Relaxed crystal structures

ScVO4 (I41/a), relaxed in r2SCAN+U:
{"group": "I4_1/a", "origin": 2, "cell": {"a": 4.852, "c": 10.621}, "sites": [["V", "4a", 0, 0.25, 0.125], ["Sc", "4b", 0, 0.25, 0.625], ["O", "16f", 0.1622, -0.0111, 0.2072]]}

La2AlVO6 (C2/m), relaxed in r2SCAN+U:
{"group": "C2/m", "cell": {"a": 9.526, "b": 5.409, "c": 5.461, "beta": 124.91}, "sites": [["La", "4i", 0.2503, 0, 0.7532], ["Al", "2a", 0, 0, 0], ["V", "2d", 0, 0.5, 0.5], ["O", "4i", 0.2398, 0, 0.3045], ["O", "8j", 0.034, 0.2454, 0.7891]]}

Na3Al2V3O12 (Ia-3d), relaxed in PBEsol:
{"group": "Ia-3d", "cell": {"a": 12.116}, "sites": [["Al", "16a", 0, 0, 0], ["Na", "24c", 0.125, 0, 0.25], ["V", "24d", 0.375, 0, 0.25], ["O", "96h", 0.0379, 0.0433, 0.647]]}

SrLaAlVO6 (I-4m2), relaxed in r2SCAN+U:
{"group": "I-4m2", "cell": {"a": 5.459, "c": 7.502}, "sites": [["La", "2c", 0, 0.5, 0.25], ["Sr", "2d", 0, 0.5, 0.75], ["V", "2a", 0, 0, 0], ["Al", "2b", 0, 0, 0.5], ["O", "4e", 0, 0, 0.2471], ["O", "8g", 0.2544, 0.2544, 0]]}

SrLaAlVO6 (I-4), relaxed in r2SCAN+U:
{"group": "I-4", "cell": {"a": 5.453, "c": 7.536}, "sites": [["La", "2c", 0, 0.5, 0.25], ["Sr", "2d", 0, 0.5, 0.75], ["V", "2a", 0, 0, 0], ["Al", "2b", 0, 0, 0.5], ["O", "4e", 0, 0, 0.2466], ["O", "8g", 0.2311, 0.278, 0.0045]]}

SrLaAlVO6 (I-4), relaxed in HSE06:
{"group": "I-4", "cell": {"a": 5.433, "c": 7.517}, "sites": [["La", "2c", 0, 0.5, 0.25], ["Sr", "2d", 0, 0.5, 0.75], ["V", "2a", 0, 0, 0], ["Al", "2b", 0, 0, 0.5], ["O", "4e", 0, 0, 0.2458], ["O", "8g", 0.2297, 0.278, 0.0047]]}
